Relaxed structures from a DFT study of Cu on Si's site at the Si core of the basal 30° Shockley partial in SiC (P63mc)

They can include metastable forms and reference structures, such as a clean host or a free molecule. Learned potentials proposed many of the starting structures, and made any amorphous part.

The defect in the dipole's cell (C448CuSi447, charge +1), relaxed in r2SCAN:
896
Lattice="19.1785 -20.1684 -0.681 18.2296 20.1684 0.7312 0 0 12.3107" pbc="T T T"
C 20.707 -0.31 0.029
Si 11.867 0.264 0.049
Si 17.141 0.312 0.04
Si 20.813 -2.199 0.144
C 15.393 -0.331 0.093
C 17.277 -17.956 0.182
Si 20.84 -17.331 0.189
C 20.89 -15.441 0.244
C 20.896 -5.351 0.248
Si 19.102 -4.729 0.234
C 19.05 -2.833 0.166
C 24.438 -2.779 0.201
Si 15.488 -2.22 0.198
Si 26.227 -2.117 0.238
C 15.558 -15.434 0.278
Si 19.118 -14.807 0.253
C 19.143 -12.912 0.287
C 24.503 -12.924 0.312
Si 15.589 -12.287 0.321
Si 20.928 -12.288 0.289
C 15.593 -10.405 0.324
C 20.933 -10.396 0.302
Si 17.37 -9.772 0.302
Si 22.715 -9.761 0.324
C 17.361 -7.879 0.286
C 22.706 -7.858 0.32
Si 15.581 -7.262 0.3
Si 20.917 -7.243 0.287
C 15.561 -5.377 0.275
Si 13.78 -4.758 0.314
Si 24.476 -4.69 0.285
C 13.74 -2.865 0.279
Si 10.249 -2.32 0.338
C 13.809 -12.906 0.362
C 10.257 -10.4 0.428
C 26.288 -10.4 0.383
Si 12.037 -9.779 0.375
Si 28.071 -9.766 0.449
C 12.032 -7.897 0.357
Si 10.253 -7.289 0.418
Si 26.284 -7.211 0.391
C 10.249 -5.418 0.422
C 26.281 -5.293 0.361
C 28.067 -7.85 0.473
Si 8.479 -4.787 0.496
Si 29.891 -4.692 0.53
C 8.486 -2.909 0.535
C 31.669 -5.341 0.588
C 29.931 -2.779 0.585
Si 5 -2.223 0.647
Si 8.667 0.247 0.591
C 3.221 -2.846 0.661
Si 31.756 -2.182 0.676
C 5.075 -0.328 0.746
C 31.883 -0.291 0.831
Si 3.329 0.312 0.772
Si 35.43 0.322 0.827
Si 30.147 0.372 0.846
C 3.428 2.203 0.869
Si 7.052 2.788 0.936
Si 33.751 2.848 0.95
C 8.848 2.115 0.989
C 30.229 2.245 1.017
C 7.091 4.686 0.994
Si 5.305 5.339 0.961
Si 7.112 7.862 1.039
Si 28.504 2.915 1.139
Si 10.698 5.298 1.122
Si 32.026 5.376 1.063
C 10.69 7.214 1.123
C 28.484 4.784 1.164
Si 26.709 5.404 1.247
C 26.71 7.282 1.236
Si 12.472 7.855 1.205
Si 28.488 7.897 1.173
C 12.464 9.757 1.214
Si 24.926 10.395 1.229
C 24.929 12.275 1.224
Si 12.471 12.927 1.242
C 24.976 2.265 1.344
C 12.497 4.685 1.26
C 23.176 4.755 1.333
Si 16.074 5.351 1.331
C 16.051 7.247 1.285
C 21.383 7.265 1.314
Si 17.826 7.878 1.307
Si 23.153 7.893 1.289
C 17.817 9.766 1.293
C 23.15 9.772 1.267
Si 14.248 10.392 1.26
Si 19.596 10.399 1.293
C 14.251 12.295 1.278
C 19.603 12.292 1.299
Si 17.828 12.915 1.306
Si 23.159 12.906 1.27
C 17.853 14.805 1.334
C 23.175 14.789 1.299
Si 16.083 15.439 1.331
Si 21.411 15.43 1.334
C 14.339 2.19 1.427
C 19.702 2.216 1.44
Si 12.523 2.786 1.357
Si 17.912 2.838 1.435
Si 23.201 2.873 1.39
C 17.863 4.727 1.364
Si 21.397 5.376 1.35
C 16.134 17.335 1.39
Si 17.926 17.964 1.409
Si 19.799 0.322 1.55
Si 25.032 0.383 1.495
C 18.008 19.859 1.488
C 18.055 -0.322 1.584
C 23.323 -0.293 1.577
Si 14.449 0.298 1.606
C 19.936 -17.958 1.713
Si 18.175 -17.327 1.73
C 16.391 -2.847 1.737
C 21.726 -2.821 1.707
Si 18.146 -2.21 1.693
Si 23.492 -2.179 1.709
C 12.661 -0.353 1.697
C 18.22 -15.438 1.787
Si 16.453 -14.803 1.817
Si 21.796 -14.814 1.793
C 21.821 -12.914 1.826
Si 18.255 -12.288 1.831
Si 23.608 -12.292 1.849
C 18.261 -10.401 1.839
Si 20.04 -9.767 1.838
C 14.694 -7.883 1.848
C 20.03 -7.87 1.827
Si 18.247 -7.253 1.819
C 18.224 -5.365 1.784
C 23.581 -5.329 1.823
Si 16.439 -4.74 1.796
Si 21.778 -4.717 1.782
C 27.192 -2.728 1.837
Si 12.826 -2.235 1.81
C 16.474 -12.912 1.851
Si 12.926 -12.279 1.911
C 12.927 -10.403 1.906
C 23.611 -10.394 1.869
Si 14.703 -9.773 1.866
Si 25.394 -9.759 1.913
C 25.388 -7.844 1.92
Si 12.912 -7.268 1.884
Si 23.597 -7.229 1.862
C 12.893 -5.382 1.869
Si 11.113 -4.761 1.945
Si 27.184 -4.663 1.909
Si 9.364 -9.779 1.975
C 9.362 -7.904 1.962
Si 7.59 -7.279 2.022
Si 28.966 -7.222 2.028
C 7.598 -5.404 2.045
C 28.973 -5.309 2.042
C 11.066 -2.835 1.952
Si 5.839 -4.752 2.104
Si 32.582 -4.719 2.15
Si 7.666 -2.261 2.116
Si 29.023 -2.168 2.118
C 5.877 -2.858 2.161
C 32.631 -2.822 2.212
Si 2.351 -2.209 2.211
C 7.828 -0.369 2.194
Si 34.435 -2.2 2.255
C 2.423 -0.314 2.288
Si 0.673 0.319 2.308
Si 6.028 0.287 2.274
C 29.169 -0.268 2.356
C 34.525 -0.305 2.354
Si 32.772 0.334 2.38
C 6.127 2.175 2.442
Si 4.347 2.821 2.425
C 32.855 2.221 2.485
C 4.397 4.714 2.484
Si 27.584 0.534 2.645
Si 9.781 2.727 2.619
Si 31.111 2.869 2.554
C 9.791 4.647 2.625
C 31.131 4.75 2.609
Si 8.002 5.31 2.558
C 8.008 7.224 2.583
C 27.59 2.329 2.704
Si 29.374 5.405 2.691
C 29.376 7.281 2.701
Si 9.793 7.851 2.651
C 9.787 9.759 2.677
Si 11.569 10.394 2.743
Si 25.818 2.926 2.849
C 25.824 4.787 2.81
Si 13.394 5.33 2.801
C 13.374 7.233 2.76
C 24.043 7.279 2.827
Si 15.153 7.868 2.811
Si 25.817 7.899 2.781
C 15.143 9.762 2.805
C 20.485 9.77 2.831
C 25.816 9.77 2.76
Si 16.925 10.396 2.829
Si 22.262 10.401 2.811
C 11.568 12.305 2.767
C 16.931 12.293 2.84
C 22.268 12.288 2.811
Si 15.152 12.917 2.826
Si 20.496 12.914 2.838
C 11.607 2.136 2.899
C 15.19 4.714 2.871
C 20.523 4.738 2.902
Si 18.74 5.363 2.896
Si 24.046 5.399 2.855
C 18.719 7.256 2.853
Si 20.491 7.886 2.85
C 15.177 14.81 2.855
C 20.517 14.8 2.867
Si 18.751 15.435 2.883
C 18.797 17.33 2.938
C 17.035 2.206 2.984
C 22.344 2.232 2.951
Si 15.236 2.824 2.955
Si 20.564 2.851 2.967
C 15.401 -0.335 3.138
C 20.684 -0.312 3.113
C 26.027 -0.264 3.068
Si 17.145 0.311 3.098
Si 22.419 0.339 3.08
C 19.045 -2.835 3.247
Si 20.806 -2.2 3.226
C 17.276 -17.955 3.258
Si 20.842 -17.331 3.264
C 20.892 -15.441 3.321
Si 19.119 -14.807 3.33
C 15.562 -5.378 3.349
C 20.894 -5.353 3.327
Si 19.101 -4.73 3.313
C 13.741 -2.869 3.335
C 24.438 -2.79 3.28
Si 15.489 -2.223 3.263
Si 26.222 -2.152 3.315
Si 11.791 0.254 3.298
C 15.557 -15.432 3.354
C 13.808 -12.904 3.438
C 19.143 -12.912 3.365
C 24.501 -12.921 3.39
Si 15.589 -12.286 3.397
Si 20.928 -12.288 3.366
C 15.593 -10.404 3.399
C 20.933 -10.396 3.38
Si 17.37 -9.771 3.379
Si 22.714 -9.762 3.401
C 12.033 -7.896 3.434
C 17.362 -7.879 3.362
C 22.706 -7.859 3.397
Si 15.582 -7.262 3.377
Si 20.917 -7.244 3.365
C 26.279 -5.3 3.44
Si 13.781 -4.76 3.386
Si 24.472 -4.695 3.365
C 10.257 -10.396 3.505
C 26.288 -10.4 3.461
Si 12.037 -9.777 3.451
Si 28.071 -9.767 3.526
C 28.067 -7.851 3.55
Si 10.253 -7.29 3.486
Si 26.283 -7.214 3.47
C 10.247 -5.42 3.493
Si 8.476 -4.793 3.584
Si 29.89 -4.695 3.613
C 8.474 -2.92 3.645
Si 10.228 -2.318 3.599
C 31.668 -5.343 3.665
C 3.222 -2.845 3.732
C 29.924 -2.785 3.668
Si 5.002 -2.223 3.716
Si 31.744 -2.188 3.753
C 5.085 -0.327 3.789
Si 3.334 0.312 3.828
Si 8.595 0.262 3.841
C 31.835 -0.289 3.895
Si 35.43 0.323 3.901
C 3.431 2.202 3.943
Si 30.093 0.373 3.977
Si 7.038 2.803 4.021
Si 33.751 2.85 4.026
Si 5.302 5.344 4.04
C 8.813 2.138 4.085
C 30.2 2.248 4.09
C 7.083 4.696 4.073
Si 32.026 5.378 4.14
Si 7.112 7.862 4.117
C 10.218 -0.509 4.161
Si 28.475 2.932 4.24
C 28.48 4.793 4.24
Si 10.699 5.298 4.196
C 10.69 7.214 4.199
C 12.502 4.689 4.331
Si 26.707 5.416 4.328
C 26.709 7.29 4.314
Si 12.472 7.854 4.283
Si 28.487 7.902 4.25
C 12.464 9.756 4.291
C 23.15 9.774 4.345
Si 14.248 10.392 4.338
Si 24.927 10.397 4.306
C 24.93 12.277 4.3
Si 12.471 12.926 4.32
Si 23.159 12.907 4.345
C 24.984 2.259 4.414
Si 12.536 2.796 4.428
C 17.862 4.726 4.443
C 23.178 4.755 4.41
Si 16.073 5.35 4.41
Si 21.398 5.376 4.428
C 16.05 7.247 4.363
C 21.383 7.265 4.392
Si 17.826 7.877 4.385
Si 23.152 7.897 4.367
C 17.817 9.766 4.37
Si 19.596 10.399 4.371
C 14.251 12.295 4.355
C 19.603 12.292 4.377
Si 17.828 12.915 4.383
C 17.853 14.805 4.412
C 23.175 14.79 4.372
Si 16.083 15.438 4.408
Si 21.411 15.43 4.409
C 14.356 2.191 4.5
C 19.698 2.216 4.521
Si 17.909 2.836 4.515
Si 23.207 2.871 4.467
C 16.134 17.334 4.465
Si 17.926 17.964 4.486
C 23.342 -0.291 4.618
Si 19.785 0.32 4.633
Si 25.071 0.373 4.561
C 18.007 19.859 4.565
C 18.034 -0.321 4.667
Si 14.534 0.297 4.668
C 19.939 -17.959 4.789
Si 18.177 -17.327 4.805
C 16.38 -2.844 4.816
C 21.727 -2.821 4.782
Si 18.138 -2.21 4.773
Si 23.493 -2.179 4.782
C 12.846 -0.368 4.754
C 18.22 -15.438 4.863
Si 16.453 -14.802 4.893
Si 21.793 -14.81 4.871
C 16.473 -12.91 4.928
C 21.819 -12.912 4.904
Si 18.255 -12.288 4.909
Si 23.607 -12.293 4.927
C 18.26 -10.4 4.917
C 23.61 -10.394 4.947
Si 14.708 -9.778 4.944
Si 20.039 -9.767 4.916
C 14.705 -7.895 4.926
C 20.029 -7.871 4.905
Si 18.245 -7.253 4.897
Si 23.596 -7.232 4.941
C 12.927 -5.421 4.946
C 18.22 -5.364 4.863
C 23.579 -5.335 4.901
Si 16.433 -4.739 4.875
Si 21.778 -4.718 4.859
C 27.191 -2.735 4.912
Si 12.872 -2.263 4.884
Si 12.926 -12.275 4.988
C 12.928 -10.399 4.983
Si 25.394 -9.76 4.992
C 9.366 -7.896 5.041
C 25.388 -7.846 4.999
Si 12.93 -7.288 4.962
Si 11.153 -4.84 5.019
Si 27.186 -4.665 4.988
C 11.166 -3.011 5.021
Si 9.366 -9.775 5.054
Si 7.588 -7.281 5.102
Si 28.966 -7.224 5.107
C 7.59 -5.409 5.125
C 28.973 -5.316 5.121
Si 5.829 -4.758 5.182
Si 32.583 -4.722 5.225
C 5.844 -2.872 5.24
Si 7.603 -2.253 5.198
Si 29.018 -2.151 5.208
C 32.634 -2.823 5.283
Si 2.358 -2.209 5.287
Si 34.436 -2.2 5.327
C 7.616 -0.359 5.295
C 2.443 -0.314 5.363
C 34.522 -0.304 5.418
Si 0.683 0.318 5.382
Si 5.931 0.303 5.366
Si 32.771 0.336 5.445
C 29.148 -0.256 5.478
C 6.103 2.189 5.522
Si 4.337 2.832 5.505
C 32.85 2.223 5.555
Si 31.103 2.87 5.628
C 4.39 4.722 5.562
Si 8.003 5.311 5.635
Si 9.8 2.74 5.687
C 9.797 4.654 5.702
C 31.128 4.752 5.682
C 8.008 7.224 5.661
Si 9.793 7.85 5.729
C 27.585 2.369 5.781
Si 29.374 5.418 5.763
C 13.373 7.231 5.839
C 29.377 7.29 5.776
C 9.787 9.758 5.755
C 25.817 9.775 5.838
Si 11.569 10.394 5.821
C 11.569 12.304 5.845
C 10.244 -0.517 5.901
Si 25.83 2.931 5.919
C 25.819 4.796 5.887
Si 13.391 5.327 5.882
Si 24.047 5.402 5.933
C 18.72 7.256 5.931
C 24.041 7.283 5.904
Si 15.152 7.867 5.889
Si 20.492 7.885 5.928
Si 25.816 7.903 5.859
C 15.143 9.761 5.883
C 20.486 9.77 5.909
Si 16.925 10.395 5.906
Si 22.262 10.402 5.889
C 16.931 12.292 5.917
C 22.269 12.29 5.889
Si 15.153 12.916 5.904
Si 20.496 12.915 5.916
C 15.178 14.809 5.931
C 20.519 14.802 5.944
C 11.637 2.154 5.958
C 22.354 2.23 6.027
Si 15.232 2.823 6.037
Si 20.57 2.849 6.044
C 15.188 4.714 5.952
C 20.526 4.736 5.98
Si 18.742 5.362 5.973
Si 18.752 15.436 5.96
C 18.801 17.331 6.014
C 25.939 -0.286 6.082
Si 22.444 0.336 6.144
Si 27.581 0.551 6.149
C 17.032 2.206 6.067
C 15.392 -0.331 6.25
C 20.7 -0.312 6.185
Si 11.867 0.264 6.205
Si 17.14 0.311 6.197
C 17.276 -17.955 6.331
Si 20.84 -17.331 6.343
C 19.048 -2.834 6.322
Si 20.81 -2.2 6.302
C 15.557 -15.432 6.43
C 20.89 -15.441 6.399
Si 19.118 -14.807 6.409
C 19.143 -12.912 6.442
Si 20.928 -12.288 6.445
C 17.362 -7.879 6.442
Si 20.917 -7.244 6.443
C 15.561 -5.377 6.431
C 20.895 -5.353 6.404
Si 19.101 -4.729 6.39
Si 24.469 -4.698 6.441
C 13.74 -2.865 6.434
C 24.427 -2.8 6.355
Si 15.488 -2.22 6.354
Si 26.202 -2.143 6.372
C 13.807 -12.904 6.516
C 24.503 -12.924 6.468
Si 15.588 -12.286 6.476
C 15.593 -10.404 6.479
C 20.933 -10.396 6.458
C 26.288 -10.4 6.54
Si 12.037 -9.777 6.531
Si 17.37 -9.771 6.457
Si 22.714 -9.762 6.48
C 12.033 -7.896 6.513
C 22.706 -7.859 6.476
Si 15.582 -7.262 6.456
Si 26.284 -7.212 6.549
C 26.279 -5.298 6.519
Si 13.78 -4.758 6.469
Si 10.249 -2.32 6.493
C 10.258 -10.398 6.584
Si 28.071 -9.767 6.604
C 28.067 -7.851 6.628
Si 10.253 -7.289 6.574
C 10.249 -5.417 6.578
C 31.673 -5.347 6.742
Si 8.479 -4.787 6.651
Si 29.896 -4.698 6.688
C 8.486 -2.909 6.69
C 29.94 -2.797 6.738
Si 8.667 0.247 6.747
C 3.221 -2.846 6.816
Si 5 -2.223 6.803
Si 31.758 -2.19 6.826
C 5.076 -0.328 6.901
Si 3.329 0.312 6.927
C 31.885 -0.294 6.965
Si 35.433 0.323 6.971
Si 30.152 0.351 7.036
C 3.428 2.203 7.024
C 8.848 2.115 7.144
Si 7.052 2.788 7.091
Si 33.751 2.85 7.099
C 7.091 4.686 7.149
Si 5.305 5.339 7.117
C 30.207 2.245 7.164
Si 32.024 5.379 7.216
Si 7.112 7.862 7.195
Si 28.485 2.97 7.297
C 28.491 4.822 7.318
Si 10.698 5.298 7.277
C 10.69 7.214 7.278
Si 28.488 7.9 7.33
C 12.497 4.685 7.415
Si 26.71 5.419 7.403
C 16.052 7.247 7.44
C 26.709 7.293 7.391
Si 12.472 7.854 7.361
Si 23.152 7.896 7.445
C 12.464 9.756 7.369
C 17.818 9.766 7.448
C 23.15 9.774 7.424
Si 14.248 10.391 7.415
Si 19.596 10.399 7.449
Si 24.927 10.396 7.386
C 14.253 12.293 7.433
C 24.929 12.276 7.38
Si 12.473 12.924 7.398
Si 23.159 12.907 7.425
C 24.996 2.251 7.489
Si 12.522 2.786 7.512
Si 23.218 2.866 7.544
C 17.864 4.727 7.52
C 23.181 4.752 7.488
Si 16.075 5.351 7.487
Si 21.401 5.374 7.507
C 21.383 7.264 7.47
Si 17.826 7.877 7.462
C 19.604 12.292 7.454
Si 17.828 12.915 7.461
C 17.853 14.805 7.489
C 23.174 14.789 7.455
Si 16.083 15.438 7.485
Si 21.411 15.43 7.489
C 16.134 17.335 7.54
Si 25.069 0.355 7.632
C 14.339 2.19 7.583
C 19.703 2.216 7.597
Si 17.913 2.838 7.592
Si 17.927 17.964 7.561
C 18.009 19.859 7.635
C 18.056 -0.322 7.742
C 23.342 -0.297 7.708
Si 19.801 0.321 7.708
Si 18.146 -2.21 7.85
Si 14.449 0.298 7.762
C 19.935 -17.959 7.867
Si 18.173 -17.327 7.883
C 18.219 -15.439 7.941
Si 21.796 -14.814 7.948
C 18.224 -5.365 7.941
Si 21.779 -4.718 7.938
C 16.391 -2.847 7.893
C 21.727 -2.822 7.862
Si 23.495 -2.183 7.86
C 12.661 -0.353 7.853
Si 16.452 -14.803 7.971
C 16.473 -12.912 8.006
C 21.82 -12.914 7.981
Si 18.255 -12.289 7.987
Si 23.608 -12.292 8.004
C 18.261 -10.401 7.994
C 23.611 -10.393 8.025
Si 14.703 -9.773 8.022
Si 20.039 -9.767 7.994
C 14.694 -7.883 8.004
C 20.03 -7.871 7.983
Si 12.913 -7.269 8.04
Si 18.247 -7.253 7.975
Si 23.597 -7.23 8.02
C 12.893 -5.382 8.025
C 23.58 -5.332 7.982
Si 16.439 -4.74 7.952
C 27.207 -2.714 7.981
Si 12.826 -2.236 7.966
Si 12.926 -12.278 8.068
C 12.927 -10.402 8.061
Si 9.365 -9.78 8.132
Si 25.394 -9.758 8.07
C 9.363 -7.905 8.118
C 25.388 -7.844 8.078
Si 11.113 -4.761 8.1
Si 27.191 -4.653 8.062
C 11.066 -2.835 8.107
Si 7.59 -7.28 8.178
Si 28.966 -7.223 8.184
C 7.598 -5.405 8.2
C 28.976 -5.313 8.198
Si 5.839 -4.752 8.259
Si 32.585 -4.722 8.303
C 5.876 -2.858 8.316
Si 7.665 -2.261 8.271
Si 29.059 -2.158 8.279
C 7.827 -0.369 8.35
C 32.639 -2.825 8.362
Si 2.35 -2.209 8.365
Si 34.441 -2.2 8.405
C 2.422 -0.314 8.442
Si 6.027 0.287 8.43
C 34.545 -0.306 8.495
Si 0.671 0.319 8.461
Si 32.799 0.333 8.52
Si 27.648 0.542 8.522
C 29.296 -0.291 8.576
C 6.127 2.175 8.597
C 32.86 2.223 8.629
Si 4.347 2.82 8.581
C 4.396 4.714 8.639
Si 31.114 2.869 8.699
Si 8.001 5.31 8.713
C 8.008 7.224 8.739
Si 9.781 2.727 8.775
C 9.791 4.647 8.78
C 31.132 4.752 8.76
Si 29.376 5.409 8.848
Si 9.793 7.851 8.807
C 9.787 9.759 8.833
C 27.625 2.36 8.859
C 13.375 7.233 8.916
C 29.377 7.286 8.862
Si 25.818 7.898 8.938
C 25.816 9.771 8.917
Si 11.569 10.394 8.898
C 11.569 12.304 8.923
Si 25.854 2.916 8.994
C 15.19 4.714 9.026
C 25.829 4.785 8.962
Si 13.394 5.33 8.956
Si 24.053 5.395 9.009
C 18.72 7.255 9.009
C 24.044 7.278 8.981
Si 15.153 7.867 8.967
Si 20.492 7.885 9.006
C 15.143 9.761 8.961
C 20.486 9.77 8.987
Si 16.925 10.395 8.984
Si 22.262 10.401 8.967
C 16.932 12.292 8.995
C 22.268 12.288 8.967
Si 15.154 12.916 8.981
Si 20.496 12.914 8.993
C 15.18 14.809 9.009
C 20.517 14.801 9.022
Si 18.75 15.436 9.038
C 11.606 2.136 9.054
C 17.035 2.206 9.139
C 22.355 2.229 9.102
Si 15.236 2.825 9.111
Si 20.572 2.848 9.121
C 20.526 4.736 9.057
Si 18.742 5.362 9.051
C 18.796 17.33 9.092
C 26.066 -0.242 9.191
Si 22.445 0.336 9.227
C 15.402 -0.335 9.294
C 20.7 -0.311 9.266
Si 17.146 0.311 9.254
C 17.277 -17.957 9.413
Si 20.84 -17.332 9.419
C 19.049 -2.833 9.403
C 24.448 -2.783 9.43
Si 15.489 -2.223 9.419
Si 20.811 -2.199 9.381
Si 26.234 -2.115 9.449
C 15.558 -15.434 9.509
C 20.891 -15.441 9.476
Si 19.118 -14.808 9.486
C 19.143 -12.913 9.52
C 24.501 -12.921 9.545
Si 20.928 -12.288 9.522
C 20.933 -10.396 9.535
Si 17.37 -9.772 9.534
C 17.362 -7.88 9.518
Si 15.582 -7.262 9.533
Si 20.917 -7.243 9.521
C 15.562 -5.378 9.505
C 20.895 -5.352 9.484
Si 13.781 -4.76 9.542
Si 19.102 -4.729 9.469
Si 24.478 -4.686 9.517
C 13.741 -2.869 9.491
Si 11.791 0.254 9.453
C 13.809 -12.906 9.594
Si 15.589 -12.287 9.553
C 15.593 -10.405 9.554
C 26.289 -10.4 9.617
Si 12.037 -9.779 9.607
Si 22.715 -9.762 9.558
C 12.033 -7.897 9.59
C 22.706 -7.859 9.555
Si 10.253 -7.29 9.642
Si 26.286 -7.208 9.626
C 10.247 -5.42 9.648
C 26.284 -5.289 9.595
C 10.257 -10.399 9.663
Si 28.071 -9.766 9.682
C 28.067 -7.85 9.706
Si 8.476 -4.793 9.74
C 31.673 -5.346 9.821
Si 29.896 -4.7 9.769
C 8.474 -2.92 9.801
C 29.945 -2.8 9.823
Si 10.228 -2.318 9.754
C 3.221 -2.845 9.888
Si 5.001 -2.222 9.872
Si 31.768 -2.185 9.906
C 5.084 -0.328 9.944
C 31.928 -0.295 10.039
Si 3.332 0.312 9.984
Si 8.594 0.262 9.996
Si 35.433 0.322 10.057
Si 30.196 0.35 10.092
C 3.43 2.202 10.098
C 8.813 2.138 10.24
C 30.238 2.242 10.239
Si 7.037 2.803 10.176
Si 33.752 2.847 10.179
C 7.083 4.696 10.229
Si 5.301 5.344 10.195
C 10.218 -0.508 10.316
Si 32.026 5.376 10.294
Si 7.112 7.862 10.272
Si 28.502 2.892 10.374
C 28.489 4.78 10.406
Si 10.699 5.298 10.352
C 10.69 7.214 10.355
Si 12.472 7.854 10.438
Si 28.488 7.898 10.409
C 12.464 9.756 10.447
C 12.502 4.689 10.486
Si 26.715 5.4 10.482
C 16.051 7.246 10.518
C 21.384 7.264 10.547
C 26.712 7.281 10.47
Si 17.826 7.877 10.54
Si 23.154 7.893 10.522
C 17.817 9.766 10.526
C 23.151 9.772 10.502
Si 14.248 10.391 10.493
Si 19.596 10.399 10.527
Si 24.927 10.396 10.463
C 14.253 12.294 10.511
C 19.603 12.292 10.532
C 24.93 12.277 10.456
Si 12.473 12.925 10.475
Si 17.828 12.915 10.539
Si 23.159 12.907 10.501
C 23.175 14.79 10.527
C 24.993 2.264 10.561
Si 12.536 2.796 10.583
Si 23.217 2.868 10.617
C 17.862 4.725 10.598
C 23.181 4.751 10.564
Si 16.073 5.349 10.565
Si 21.401 5.374 10.583
C 17.853 14.805 10.568
Si 16.083 15.439 10.564
Si 21.411 15.43 10.564
C 16.134 17.335 10.621
Si 17.927 17.964 10.642
Si 25.121 0.386 10.71
C 14.356 2.191 10.655
C 19.701 2.215 10.674
Si 17.911 2.836 10.669
C 18.009 19.859 10.721
C 18.04 -0.32 10.821
C 23.37 -0.286 10.772
Si 14.534 0.297 10.824
Si 19.794 0.321 10.785
C 19.938 -17.96 10.945
C 21.735 -2.817 10.937
Si 18.14 -2.209 10.927
Si 23.505 -2.169 10.931
C 12.846 -0.368 10.91
Si 18.175 -17.329 10.962
C 18.22 -15.439 11.019
Si 16.453 -14.804 11.05
Si 21.792 -14.81 11.026
C 18.221 -5.364 11.018
Si 16.434 -4.738 11.03
Si 21.782 -4.714 11.014
C 16.381 -2.843 10.971
Si 12.872 -2.262 11.039
C 16.473 -12.912 11.084
C 21.819 -12.912 11.059
Si 12.926 -12.28 11.145
Si 18.255 -12.289 11.064
Si 23.608 -12.292 11.083
C 12.927 -10.403 11.139
C 18.26 -10.401 11.072
C 23.611 -10.393 11.103
Si 14.707 -9.779 11.099
Si 20.039 -9.767 11.072
Si 25.394 -9.758 11.146
C 14.704 -7.897 11.081
C 20.029 -7.87 11.061
Si 12.929 -7.289 11.117
Si 18.245 -7.253 11.052
Si 23.598 -7.227 11.096
C 12.927 -5.422 11.102
C 23.584 -5.326 11.057
Si 27.189 -4.648 11.142
C 27.198 -2.703 11.068
Si 9.366 -9.776 11.209
C 9.365 -7.897 11.197
C 25.389 -7.843 11.153
Si 11.153 -4.84 11.174
C 11.166 -3.011 11.177
Si 7.588 -7.281 11.257
Si 28.965 -7.222 11.262
C 7.59 -5.409 11.281
C 28.972 -5.312 11.276
Si 5.829 -4.758 11.337
Si 29.04 -2.131 11.337
Si 32.584 -4.72 11.382
C 5.844 -2.872 11.396
C 32.636 -2.822 11.446
Si 7.602 -2.253 11.353
Si 2.357 -2.209 11.443
C 7.615 -0.359 11.45
Si 34.439 -2.2 11.487
C 2.441 -0.314 11.52
Si 0.681 0.318 11.541
Si 5.93 0.303 11.521
C 34.537 -0.306 11.586
C 29.356 -0.246 11.59
Si 32.789 0.331 11.609
C 6.102 2.189 11.677
C 32.861 2.22 11.715
Si 4.336 2.832 11.661
C 4.39 4.722 11.717
Si 9.8 2.74 11.842
Si 31.117 2.868 11.778
C 31.134 4.75 11.84
Si 8.003 5.311 11.79
C 8.009 7.224 11.817
Cu 27.627 0.365 11.948
C 27.61 2.343 11.941
C 9.797 4.654 11.857
Si 29.375 5.403 11.921
C 29.377 7.28 11.937
Si 9.793 7.85 11.885
C 9.787 9.759 11.911
C 25.832 4.771 12.042
Si 13.392 5.327 12.037
C 13.373 7.231 11.994
Si 15.152 7.867 12.045
Si 25.819 7.896 12.013
C 15.143 9.761 12.039
C 25.817 9.77 11.994
Si 11.569 10.395 11.976
Si 22.262 10.401 12.044
C 11.568 12.306 12
C 22.269 12.289 12.044
C 10.244 -0.517 12.056
C 11.637 2.154 12.113
Si 25.835 2.887 12.077
C 15.188 4.714 12.107
C 20.526 4.736 12.134
Si 18.742 5.362 12.128
Si 24.05 5.389 12.086
C 18.72 7.256 12.086
C 24.046 7.273 12.06
Si 20.492 7.886 12.083
C 20.486 9.77 12.064
Si 16.925 10.395 12.062
C 16.931 12.292 12.073
Si 15.153 12.917 12.059
Si 20.496 12.915 12.071
C 15.178 14.81 12.088
C 20.519 14.802 12.1
Si 18.752 15.436 12.116
C 17.033 2.206 12.221
C 22.355 2.231 12.179
Si 15.232 2.823 12.191
Si 20.57 2.848 12.197
C 18.8 17.331 12.171
C 25.895 -0.234 12.329
Si 22.453 0.338 12.296
